Relaxed structures: R-3m RbLaS2(0001) on I4/mmm BaO2(001)

8 cells of RbLaS2(0001) on 9 of BaO2(001), with [11-20] along [120]; the film is strained by +4.1% and −2.8% in the plane and −0.4% along its normal. The learned potential PET-MAD placed the film on the substrate, for up to three pairs of terminations. DFT then relaxed up to 6 Å on each side of the interface, with the rest of the substrate held and the rest of the film rigid, and the same atoms of each slab alone.

The interface (54 Ba, 24 La, 108 O, 24 Rb and 48 S atoms), relaxed in r2SCAN+rVV10:
258
Lattice="3.7904 7.5807 0 -15.1614 3.7904 0 0 0 57.6" pbc="T T F"
O -11.375 3.781 7.197
O -7.585 3.781 7.197
O -3.794 3.781 7.197
O -0.004 3.781 7.197
O -11.375 7.572 7.197
O -7.584 7.572 7.197
O -3.794 7.572 7.197
O -0.004 7.572 7.197
O 3.787 7.572 7.197
Ba -5.691 1.881 7.956
Ba -1.901 1.881 7.956
Ba -13.272 5.672 7.956
Ba -9.481 5.672 7.956
Ba -5.691 5.672 7.956
Ba -1.9 5.672 7.956
Ba 1.89 5.672 7.956
Ba -9.481 9.462 7.956
Ba -5.691 9.462 7.956
O -11.377 3.783 8.691
O -7.587 3.783 8.691
O -3.797 3.783 8.691
O -0.006 3.783 8.691
O -11.377 7.573 8.691
O -7.587 7.573 8.691
O -3.797 7.573 8.691
O -0.006 7.573 8.691
O 3.784 7.573 8.691
O -5.688 1.897 10.594
O -1.898 1.897 10.594
O -13.269 5.687 10.594
O -9.479 5.687 10.594
O -5.688 5.687 10.594
O -1.898 5.687 10.594
O 1.892 5.687 10.594
O -9.479 9.477 10.594
O -5.688 9.477 10.594
Ba -11.374 3.784 11.336
Ba -7.584 3.784 11.336
Ba -3.794 3.784 11.336
Ba -0.003 3.784 11.336
Ba -11.374 7.574 11.336
Ba -7.584 7.574 11.336
Ba -3.794 7.574 11.336
Ba -0.003 7.574 11.336
Ba 3.787 7.574 11.336
O -5.686 1.895 12.073
O -1.895 1.895 12.073
O -13.266 5.686 12.073
O -9.476 5.686 12.073
O -5.686 5.686 12.073
O -1.895 5.686 12.073
O 1.895 5.686 12.073
O -9.476 9.476 12.073
O -5.686 9.476 12.073
O 0 0 13.989
O -11.371 3.79 13.989
O -7.581 3.79 13.989
O -3.79 3.79 13.989
O 0 3.79 13.989
O -11.371 7.581 13.989
O -7.581 7.581 13.989
O -3.79 7.581 13.989
O 0 7.581 13.989
Ba -5.686 1.895 14.734
Ba -1.895 1.895 14.734
Ba -13.266 5.686 14.734
Ba -9.476 5.686 14.734
Ba -5.686 5.686 14.734
Ba -1.895 5.686 14.734
Ba 1.895 5.686 14.734
Ba -9.476 9.476 14.734
Ba -5.686 9.476 14.734
O 0 0 15.479
O -11.371 3.79 15.479
O -7.581 3.79 15.479
O -3.79 3.79 15.479
O 0 3.79 15.479
O -11.371 7.581 15.479
O -7.581 7.581 15.479
O -3.79 7.581 15.479
O 0 7.581 15.479
O -5.686 1.895 17.396
O -1.895 1.895 17.396
O -13.266 5.686 17.396
O -9.476 5.686 17.396
O -5.686 5.686 17.396
O -1.895 5.686 17.396
O 1.895 5.686 17.396
O -9.476 9.476 17.396
O -5.686 9.476 17.396
Ba 0 0 18.141
Ba -11.371 3.79 18.141
Ba -7.581 3.79 18.141
Ba -3.79 3.79 18.141
Ba 0 3.79 18.141
Ba -11.371 7.581 18.141
Ba -7.581 7.581 18.141
Ba -3.79 7.581 18.141
Ba 0 7.581 18.141
O -5.686 1.895 18.886
O -1.895 1.895 18.886
O -13.266 5.686 18.886
O -9.476 5.686 18.886
O -5.686 5.686 18.886
O -1.895 5.686 18.886
O 1.895 5.686 18.886
O -9.476 9.476 18.886
O -5.686 9.476 18.886
O 0 0 20.802
O -11.371 3.79 20.802
O -7.581 3.79 20.802
O -3.79 3.79 20.802
O 0 3.79 20.802
O -11.371 7.581 20.802
O -7.581 7.581 20.802
O -3.79 7.581 20.802
O 0 7.581 20.802
Ba -5.683 1.894 21.54
Ba -1.901 1.896 21.54
Ba -13.257 5.683 21.542
Ba -9.486 5.687 21.545
Ba -5.674 5.682 21.545
Ba -1.906 5.685 21.544
Ba 1.905 5.681 21.544
Ba -9.482 9.476 21.541
Ba -5.682 9.474 21.539
O -0.009 0.008 22.283
O -11.363 3.782 22.285
O -7.587 3.799 22.279
O -3.787 3.787 22.288
O 0 3.792 22.277
O -11.37 7.58 22.289
O -7.577 7.573 22.277
O -3.795 7.583 22.287
O 0.009 7.568 22.28
O -5.682 1.89 24.173
O -1.909 1.895 24.224
O -13.259 5.681 24.192
O -9.484 5.68 24.239
O -5.681 5.681 24.225
O -1.896 5.674 24.212
O 1.912 5.677 24.238
O -9.478 9.47 24.184
O -5.676 9.471 24.219
Ba 0.008 3.776 24.845
Ba -7.59 7.586 24.849
Ba -7.557 3.763 24.873
Ba -0.023 7.594 24.89
Ba -11.345 11.342 24.929
Ba -11.393 3.807 24.959
Ba -3.803 3.799 25.025
Ba -11.363 7.571 25.047
Ba -3.77 7.555 24.996
O -5.687 1.89 25.662
O -1.868 1.877 25.71
O -13.294 5.695 25.682
O -9.417 5.659 25.729
O -5.737 5.705 25.717
O -1.846 5.66 25.702
O 1.849 5.696 25.727
O -9.453 9.462 25.674
O -5.697 9.472 25.704
Rb -7.922 5.585 28.346
Rb -1.293 1.786 28.408
Rb 0.629 5.567 28.364
Rb -6.029 9.358 28.416
S -7.683 3.086 30.282
S 0.847 3.082 30.295
S -5.792 6.86 30.298
S 2.74 6.861 30.295
S -11.891 3.034 30.374
S -3.361 3.034 30.37
S -9.986 6.82 30.36
S -1.454 6.82 30.363
La -14.06 4.324 31.779
La -5.533 4.324 31.776
La -12.162 8.113 31.777
La -3.633 8.113 31.77
La -9.842 4.343 31.895
La -1.313 4.344 31.897
La -7.948 8.129 31.901
La 0.58 8.13 31.901
S -5.395 1.841 33.349
S -12.025 5.633 33.349
S -3.497 5.637 33.347
S -1.07 1.809 33.366
S -7.705 5.597 33.369
S 0.826 5.597 33.368
S -10.131 9.423 33.351
S -5.804 9.388 33.361
Rb -11.786 3.115 35.619
Rb -7.522 3.115 35.619
Rb -3.257 3.115 35.619
Rb 1.007 3.115 35.619
Rb -9.89 6.905 35.619
Rb -5.626 6.905 35.619
Rb -1.362 6.905 35.619
Rb 2.902 6.905 35.619
S -14.012 4.37 37.889
S -9.748 4.37 37.889
S -5.484 4.37 37.889
S -1.22 4.37 37.889
S -12.117 8.16 37.889
S -7.853 8.16 37.889
S -3.589 8.16 37.889
S 0.675 8.16 37.889
La -5.31 1.851 39.408
La -1.046 1.851 39.408
La -11.943 5.641 39.408
La -7.679 5.641 39.408
La -3.415 5.641 39.408
La 0.849 5.641 39.408
La -10.048 9.431 39.408
La -5.784 9.431 39.408
S -11.77 3.123 40.928
S -7.506 3.123 40.928
S -3.242 3.123 40.928
S 1.022 3.123 40.928
S -9.875 6.913 40.928
S -5.611 6.913 40.928
S -1.347 6.913 40.928
S 2.917 6.913 40.928
Rb -13.997 4.378 43.198
Rb -9.733 4.378 43.198
Rb -5.469 4.378 43.198
Rb -1.204 4.378 43.198
Rb -12.102 8.168 43.198
Rb -7.837 8.168 43.198
Rb -3.573 8.168 43.198
Rb 0.691 8.168 43.198
S -5.24 1.857 45.426
S -1.035 1.889 45.415
S -11.874 5.647 45.426
S -3.345 5.647 45.426
S -7.668 5.679 45.415
S 0.86 5.679 45.415
S -9.978 9.438 45.426
S -5.773 9.47 45.415
La -7.431 3.14 46.879
La 1.098 3.14 46.879
La -5.535 6.93 46.879
La 2.993 6.93 46.879
La -11.739 3.159 47.001
La -3.211 3.159 47.001
La -9.844 6.949 47.001
La -1.316 6.949 47.001
S -13.924 4.45 48.41
S -5.396 4.45 48.41
S -12.029 8.241 48.41
S -3.5 8.241 48.41
S -9.596 4.4 48.488
S -1.067 4.4 48.488
S -7.7 8.19 48.488
S 0.828 8.19 48.488
Rb -0.848 1.9 50.419
Rb -7.481 5.69 50.419
Rb 1.047 5.69 50.419
Rb -5.586 9.48 50.419

The strained slab of R-3m RbLaS2(0001) alone (24 La, 24 Rb and 48 S atoms), relaxed in r2SCAN+rVV10:
96
Lattice="3.7904 7.5807 0 -15.1614 3.7904 0 0 0 35.84" pbc="T T F"
Rb -1.278 1.777 6.905
Rb -7.913 5.566 6.906
Rb 0.614 5.567 6.906
Rb -6.017 9.358 6.906
S -7.687 3.07 8.803
S 0.841 3.07 8.803
S -5.792 6.86 8.802
S 2.736 6.86 8.802
S -11.874 3.009 8.894
S -3.345 3.009 8.893
S -9.979 6.799 8.894
S -1.451 6.799 8.894
La -14.055 4.308 10.292
La -5.527 4.309 10.291
La -12.16 8.099 10.292
La -3.632 8.099 10.292
La -9.84 4.327 10.427
La -1.311 4.326 10.426
La -7.944 8.117 10.426
La 0.584 8.117 10.426
S -5.396 1.833 11.861
S -1.061 1.79 11.883
S -12.029 5.623 11.861
S -7.694 5.58 11.883
S -3.501 5.623 11.861
S 0.834 5.58 11.883
S -10.134 9.413 11.861
S -5.799 9.37 11.883
Rb -11.79 3.097 14.131
Rb -7.526 3.097 14.131
Rb -3.261 3.097 14.131
Rb 1.003 3.097 14.131
Rb -9.894 6.887 14.131
Rb -5.63 6.887 14.131
Rb -1.366 6.887 14.131
Rb 2.898 6.887 14.131
S -14.016 4.352 16.401
S -9.752 4.352 16.401
S -5.488 4.352 16.401
S -1.224 4.352 16.401
S -12.121 8.142 16.401
S -7.857 8.142 16.401
S -3.593 8.142 16.401
S 0.672 8.142 16.401
La -5.314 1.833 17.919
La -1.05 1.833 17.919
La -11.947 5.624 17.919
La -7.683 5.624 17.919
La -3.419 5.624 17.919
La 0.845 5.624 17.919
La -10.052 9.414 17.919
La -5.788 9.414 17.919
S -11.774 3.105 19.44
S -7.51 3.105 19.44
S -3.246 3.105 19.44
S 1.018 3.105 19.44
S -9.879 6.895 19.44
S -5.615 6.895 19.44
S -1.351 6.895 19.44
S 2.914 6.895 19.44
Rb -14.001 4.361 21.71
Rb -9.736 4.361 21.71
Rb -5.472 4.361 21.71
Rb -1.208 4.361 21.71
Rb -12.105 8.151 21.71
Rb -7.841 8.151 21.71
Rb -3.577 8.151 21.71
Rb 0.687 8.151 21.71
S -5.244 1.839 23.938
S -1.039 1.871 23.927
S -11.877 5.63 23.938
S -3.349 5.63 23.938
S -7.672 5.662 23.927
S 0.856 5.662 23.927
S -9.982 9.42 23.938
S -5.777 9.452 23.927
La -7.435 3.122 25.391
La 1.094 3.122 25.391
La -5.539 6.913 25.391
La 2.989 6.913 25.391
La -11.743 3.141 25.513
La -3.215 3.142 25.513
La -9.848 6.932 25.513
La -1.32 6.932 25.513
S -13.928 4.433 26.922
S -5.4 4.433 26.922
S -12.033 8.223 26.922
S -3.504 8.223 26.922
S -9.6 4.382 26.999
S -1.071 4.382 26.999
S -7.704 8.173 26.999
S 0.824 8.173 26.999
Rb -0.852 1.882 28.931
Rb -7.485 5.672 28.931
Rb 1.043 5.672 28.931
Rb -5.59 9.463 28.931
